Relaxed structures: Aea2 Si2CN4(100) on Fd-3m C(110)

1 cell of Si2CN4(100) on 4 of C(110), with [001] along [1-10]; the film is strained by +4.1% and +2.1% in the plane and −1.8% along its normal. The learned potential PET-MAD placed the film on the substrate, for up to three pairs of terminations. DFT then relaxed up to 6 Å on each side of the interface, with the rest of the substrate held and the rest of the film rigid, and the same atoms of each slab alone.

The strained slab of Aea2 Si2CN4(100) alone (7 C, 28 N and 14 Si atoms), relaxed in r2SCAN+rVV10:
49
Lattice="-5.0329 0 0 -2.5165 -7.1176 0 0 0 30.72" pbc="T T F"
N -4.798 -2.207 6.686
N -2.789 -4.236 7.189
Si -3.342 -2.668 7.212
C -2.926 -5.45 7.291
N -3.001 -6.638 7.396
Si -0.567 -1.219 7.76
N -2.287 -1.561 8.007
N -4.804 -1.423 9.34
Si -3.1 -1.019 9.487
N -5.414 -6.461 9.763
C -5.447 -5.266 9.971
N -5.436 -4.072 10.174
Si -5.616 -2.395 10.526
N -2.285 -1.99 10.694
N -4.801 -2.001 12.014
Si -3.1 -2.399 12.18
N -2.906 -4.074 12.506
C -2.928 -5.265 12.694
N -2.898 -6.455 12.88
Si -0.581 -1.012 13.201
N -2.281 -1.41 13.365
N -4.797 -1.409 14.69
Si -3.096 -1.013 14.855
N -5.417 -6.457 15.178
C -5.452 -5.266 15.362
N -5.421 -4.077 15.554
Si -5.615 -2.401 15.873
N -2.284 -2.003 16.041
N -4.801 -2.001 17.364
Si -3.1 -2.399 17.53
N -2.906 -4.074 17.856
C -2.928 -5.265 18.044
N -2.898 -6.455 18.23
Si -0.581 -1.012 18.551
N -2.281 -1.41 18.715
N -4.795 -1.423 20.037
Si -3.095 -1.02 20.204
N -5.428 -6.461 20.562
C -5.452 -5.268 20.762
N -5.421 -4.075 20.973
Si -5.611 -2.398 21.242
N -2.284 -1.996 21.39
N -4.8 -1.857 22.727
Si -3.08 -2.184 22.974
N -3.006 -3.886 23.349
C -2.926 -5.074 23.422
N -2.756 -6.289 23.482
Si -0.824 -0.735 23.492
N -2.289 -1.159 24.027
